Relaxed structures: R-3m Sb2Te3(0001) on F-43m GaP(111)B

3 cells of Sb2Te3(0001) on 4 of GaP(111)B, with [1-100] along [10-1]; the film is strained by +3.6% and +3.6% in the plane and −5.1% along its normal. The learned potential PET-MAD placed the film on the substrate, for up to three pairs of terminations. DFT then relaxed up to 6 Å on each side of the interface, with the rest of the substrate held and the rest of the film rigid, and the same atoms of each slab alone.

The interface (32 Ga, 32 P, 18 Sb and 27 Te atoms), relaxed in r2SCAN+rVV10:
109
Lattice="7.6854 0 0 -3.8427 6.6558 0 0 0 67.2" pbc="T T F"
Ga 1.921 1.27 7.327
Ga 0.139 4.359 7.325
Ga 3.709 4.362 7.325
P -0.211 2.099 7.427
P 4.053 2.099 7.426
P 1.922 5.79 7.429
P -1.918 5.549 7.496
Ga -0.006 2.216 9.818
Ga 3.852 2.216 9.819
Ga 1.924 5.557 9.82
Ga -1.919 5.549 9.907
P 3.851 0.005 10.645
P 7.681 0.006 10.645
P 1.923 3.329 10.633
P 5.765 3.322 10.644
Ga 0 0 12.988
Ga 3.843 0 12.988
Ga -1.921 3.328 12.988
Ga 1.921 3.328 12.988
P 1.921 1.109 13.773
P 5.764 1.109 13.773
P 0 4.437 13.773
P 3.843 4.437 13.773
Ga 1.921 1.109 16.126
Ga 5.764 1.109 16.126
Ga 0 4.437 16.126
Ga 3.843 4.437 16.126
P 0 2.219 16.91
P 3.843 2.219 16.91
P -1.921 5.546 16.91
P 1.921 5.546 16.91
Ga 0 2.219 19.263
Ga 3.843 2.219 19.263
Ga -1.921 5.546 19.263
Ga 1.921 5.546 19.263
P 0 0 20.048
P 3.843 0 20.048
P -1.921 3.328 20.048
P 1.921 3.328 20.048
Ga 0 0 22.401
Ga 3.843 0 22.401
Ga -1.921 3.328 22.401
Ga 1.921 3.328 22.401
P 1.921 1.109 23.185
P 5.764 1.109 23.185
P 0 4.437 23.185
P 3.843 4.437 23.185
Ga 5.736 1.126 25.544
Ga 0 4.436 25.537
Ga 1.959 1.124 25.556
Ga 3.851 4.399 25.554
P 1.934 5.55 26.245
P 0.002 2.205 26.25
P -1.924 5.549 26.274
P 3.858 2.214 26.525
Ga 0.009 2.103 28.577
Ga -2.005 5.602 28.61
Ga 2.02 5.593 28.57
Ga 3.877 2.212 29.055
P 1.827 3.377 29.436
P -1.763 3.406 29.521
P 0.015 6.502 29.508
P 3.836 6.652 29.589
Ga 0.085 4.418 30.742
Te -2.885 6.44 32.979
Te 4.76 1.963 33.054
Te 0.838 4.277 33.273
Sb -0.41 1.857 34.737
Sb -0.448 6.543 34.726
Sb 3.698 4.212 34.756
Te 2.173 2.054 36.65
Te -1.661 4.192 36.618
Te 2.217 6.424 36.643
Sb 4.755 2.002 38.569
Sb 0.912 4.221 38.569
Sb -2.931 6.439 38.569
Te -0.371 2.003 40.195
Te 3.471 4.221 40.195
Te -0.371 6.44 40.195
Te 2.187 2 42.993
Te -1.655 4.218 42.993
Te 2.187 6.437 42.993
Sb 4.751 2.001 44.62
Sb 0.908 4.219 44.62
Sb -2.934 6.438 44.62
Te -0.372 2.001 46.519
Te 3.47 4.22 46.519
Te -0.372 6.438 46.519
Sb 2.193 2.002 48.416
Sb -1.65 4.221 48.416
Sb 2.193 6.439 48.416
Te 4.753 2.003 50.043
Te 0.91 4.221 50.043
Te -2.933 6.44 50.043
Te -0.374 2 52.841
Te 3.468 4.218 52.841
Te -0.375 6.437 52.841
Sb 2.189 2.001 54.468
Sb -1.654 4.219 54.468
Sb 2.189 6.438 54.468
Te 4.748 1.999 56.368
Te 0.905 4.217 56.368
Te -2.938 6.436 56.368
Sb -0.371 1.997 58.286
Sb 3.471 4.215 58.286
Sb -0.371 6.434 58.286
Te 2.19 1.997 59.906
Te -1.653 4.216 59.906
Te 2.19 6.434 59.906

The strained slab of R-3m Sb2Te3(0001) alone (18 Sb and 27 Te atoms), relaxed in r2SCAN+rVV10:
45
Lattice="7.6854 0 0 -3.8427 6.6558 0 0 0 40.32" pbc="T T F"
Te 4.765 1.996 6.771
Te 0.92 4.214 6.77
Te -2.922 6.432 6.773
Sb -0.358 2.001 8.393
Sb 3.483 4.219 8.393
Sb -0.358 6.439 8.391
Te 2.205 1.996 10.312
Te -1.639 4.216 10.31
Te 2.204 6.435 10.31
Sb 4.769 1.996 12.212
Sb 0.926 4.214 12.212
Sb -2.917 6.433 12.212
Te -0.357 1.997 13.839
Te 3.486 4.215 13.839
Te -0.357 6.434 13.839
Te 2.202 1.994 16.637
Te -1.641 4.212 16.637
Te 2.202 6.431 16.637
Sb 4.765 1.995 18.264
Sb 0.923 4.213 18.264
Sb -2.92 6.432 18.264
Te -0.358 1.995 20.163
Te 3.485 4.214 20.163
Te -0.358 6.432 20.163
Sb 2.207 1.996 22.06
Sb -1.636 4.214 22.06
Sb 2.207 6.433 22.06
Te 4.767 1.997 23.687
Te 0.924 4.215 23.687
Te -2.919 6.434 23.687
Te -0.36 1.994 26.485
Te 3.482 4.212 26.485
Te -0.36 6.431 26.485
Sb 2.204 1.995 28.112
Sb -1.639 4.213 28.112
Sb 2.204 6.432 28.112
Te 4.762 1.993 30.012
Te 0.919 4.211 30.012
Te -2.923 6.43 30.012
Sb -0.357 1.991 31.93
Sb 3.486 4.209 31.93
Sb -0.357 6.428 31.93
Te 2.204 1.991 33.55
Te -1.639 4.21 33.55
Te 2.204 6.428 33.55

The interface (32 Ga, 32 P, 18 Sb and 27 Te atoms), relaxed in r2SCAN+rVV10:
109
Lattice="7.6854 0 0 -3.8427 6.6558 0 0 0 67.2" pbc="T T F"
P 3.844 4.443 6.793
Ga 3.846 2.469 8.308
Ga -2.137 5.426 8.314
Ga 2.137 5.429 8.313
P 3.84 0.002 8.779
Ga 0.003 2.227 9.108
P 1.94 3.34 9.402
P 5.75 3.339 9.405
P 3.843 6.647 9.402
Ga 3.841 0.005 11.327
Ga -0.001 0.017 11.738
Ga -1.903 3.321 11.74
Ga 1.908 3.322 11.739
P 1.972 1.081 12.398
P 5.71 1.078 12.397
P 3.844 4.438 12.443
P 0.001 4.501 12.397
Ga 1.921 1.109 14.763
Ga 5.764 1.109 14.763
Ga 0 4.437 14.763
Ga 3.843 4.437 14.763
P 0 2.219 15.548
P 3.843 2.219 15.548
P -1.921 5.546 15.548
P 1.921 5.546 15.548
Ga 0 2.219 17.901
Ga 3.843 2.219 17.901
Ga -1.921 5.546 17.901
Ga 1.921 5.546 17.901
P 0 0 18.685
P 3.843 0 18.685
P -1.921 3.328 18.685
P 1.921 3.328 18.685
Ga 0 0 21.038
Ga 3.843 0 21.038
Ga -1.921 3.328 21.038
Ga 1.921 3.328 21.038
P 1.921 1.109 21.823
P 5.764 1.109 21.823
P 0 4.437 21.823
P 3.843 4.437 21.823
Ga 1.921 1.109 24.176
Ga 5.764 1.109 24.176
Ga 0 4.437 24.176
Ga 3.843 4.437 24.176
P 0 2.219 24.96
P 3.843 2.219 24.96
P -1.921 5.546 24.96
P 1.921 5.546 24.96
Ga 0.024 2.224 27.322
Ga 3.847 2.238 27.307
Ga 1.947 5.522 27.317
Ga -1.912 5.562 27.301
P 0.011 0.003 28.081
P 3.87 0.007 28.068
P -1.906 3.346 28.062
P 1.936 3.318 28.169
Ga 3.841 0.064 30.4
Ga 5.602 3.407 30.387
Ga 3.884 6.535 30.425
Ga 2.114 3.331 30.555
P 5.805 1.155 31.096
P 1.93 1.061 31.254
P 3.888 4.473 31.505
Te -0.013 4.445 31.631
Te 6.112 1.437 33.545
Sb 1.81 0.434 33.78
Te 1.961 3.184 34.321
Sb 0.572 6.175 34.997
Sb 4.574 3.779 35.339
Te 3.771 1.513 37.03
Te 3.646 5.977 37.029
Te -0.347 3.87 37.164
Sb 6.178 1.569 38.975
Sb 2.335 3.788 38.975
Sb -1.508 6.006 38.975
Te 1.052 1.57 40.602
Te 4.895 3.789 40.602
Te 1.052 6.007 40.602
Te 3.611 1.567 43.4
Te -0.232 3.786 43.4
Te 3.611 6.004 43.4
Sb 6.174 1.568 45.027
Sb 2.331 3.786 45.027
Sb -1.511 6.005 45.027
Te 1.051 1.568 46.926
Te 4.894 3.787 46.926
Te 1.051 6.005 46.926
Sb 3.616 1.569 48.823
Sb -0.227 3.788 48.823
Sb 3.616 6.006 48.823
Te 6.176 1.57 50.45
Te 2.333 3.789 50.45
Te -1.51 6.007 50.45
Te 1.049 1.567 53.248
Te 4.891 3.786 53.248
Te 1.049 6.004 53.248
Sb 3.612 1.568 54.875
Sb -0.23 3.786 54.875
Sb 3.612 6.005 54.875
Te 6.171 1.566 56.775
Te 2.328 3.785 56.775
Te -1.514 6.003 56.775
Sb 1.052 1.564 58.693
Sb 4.895 3.782 58.693
Sb 1.052 6.001 58.693
Te 3.613 1.565 60.312
Te -0.23 3.783 60.312
Te 3.613 6.002 60.312
